Relaxed crystal structures

TaNbO5 (Pnma), relaxed in r2SCAN:
{"group": "Pnma", "cell": {"a": 12.286, "b": 5.707, "c": 7.137}, "sites": [["Ta", "4c", 0.1552, 0.25, 0.4679], ["Nb", "4c", 0.4448, 0.25, 0.6501], ["O", "4a", 0, 0, 0], ["O", "4c", 0.0772, 0.25, 0.6899], ["O", "4c", 0.3037, 0.25, 0.5183], ["O", "8d", 0.1198, 0.511, 0.3323]]}
